Relaxed structures: VNbCSn

In VNbCSn, every V atom was replaced by Mo, Ta or W. Each began in the structure of VNbCSn, and the atoms and the lattice relaxed within its symmetry.

MoNbCSn (P-3m1), relaxed in r2SCAN+SOC:
{"group": "P-3m1", "cell": {"a": 3.219, "c": 13.636}, "sites": [["C", "1a", 0, 0, 0], ["C", "1b", 0, 0, 0.5], ["Mo", "2d", "1/3", "2/3", 0.4216], ["Nb", "2d", "1/3", "2/3", 0.0855], ["Sn", "2d", "1/3", "2/3", 0.7416]]}

TaNbCSn (P-3m1), relaxed in PBEsol:
{"group": "P-3m1", "cell": {"a": 3.227, "c": 13.721}, "sites": [["C", "1a", 0, 0, 0], ["C", "1b", 0, 0, 0.5], ["Nb", "2d", "1/3", "2/3", 0.0829], ["Sn", "2d", "1/3", "2/3", 0.75], ["Ta", "2d", "1/3", "2/3", 0.4171]]}

TaNbCSn (P-3m1), relaxed in r2SCAN+SOC:
{"group": "P-3m1", "cell": {"a": 3.259, "c": 13.715}, "sites": [["C", "1a", 0, 0, 0], ["C", "1b", 0, 0, 0.5], ["Nb", "2d", "1/3", "2/3", 0.0829], ["Sn", "2d", "1/3", "2/3", 0.7495], ["Ta", "2d", "1/3", "2/3", 0.4176]]}

WNbCSn (P-3m1), relaxed in PBEsol:
{"group": "P-3m1", "cell": {"a": 3.198, "c": 13.57}, "sites": [["C", "1a", 0, 0, 0], ["C", "1b", 0, 0, 0.5], ["Nb", "2d", "1/3", "2/3", 0.0853], ["Sn", "2d", "1/3", "2/3", 0.7428], ["W", "2d", "1/3", "2/3", 0.4207]]}

WNbCSn (P-3m1), relaxed in r2SCAN+SOC:
{"group": "P-3m1", "cell": {"a": 3.226, "c": 13.583}, "sites": [["C", "1a", 0, 0, 0], ["C", "1b", 0, 0, 0.5], ["Nb", "2d", "1/3", "2/3", 0.0853], ["Sn", "2d", "1/3", "2/3", 0.742], ["W", "2d", "1/3", "2/3", 0.4214]]}

TaNbCSn (P-3m1), held on the lattice of VNbCSn, relaxed in r2SCAN:
{"group": "P-3m1", "cell": {"a": 3.193, "c": 13.359}, "sites": [["C", "1a", 0, 0, 0], ["C", "1b", 0, 0, 0.5], ["Nb", "2d", "1/3", "2/3", 0.0852], ["Sn", "2d", "1/3", "2/3", 0.7499], ["Ta", "2d", "1/3", "2/3", 0.4152]]}

TaNbCSn (P-3m1), held on the lattice of VNbCSn, relaxed in PBEsol:
{"group": "P-3m1", "cell": {"a": 3.163, "c": 13.301}, "sites": [["C", "1a", 0, 0, 0], ["C", "1b", 0, 0, 0.5], ["Nb", "2d", "1/3", "2/3", 0.0852], ["Sn", "2d", "1/3", "2/3", 0.7503], ["Ta", "2d", "1/3", "2/3", 0.4147]]}

TaNbCSn (P-3m1), held on the lattice of VNbCSn, relaxed in r2SCAN+SOC:
{"group": "P-3m1", "cell": {"a": 3.193, "c": 13.352}, "sites": [["C", "1a", 0, 0, 0], ["C", "1b", 0, 0, 0.5], ["Nb", "2d", "1/3", "2/3", 0.0852], ["Sn", "2d", "1/3", "2/3", 0.7499], ["Ta", "2d", "1/3", "2/3", 0.4152]]}
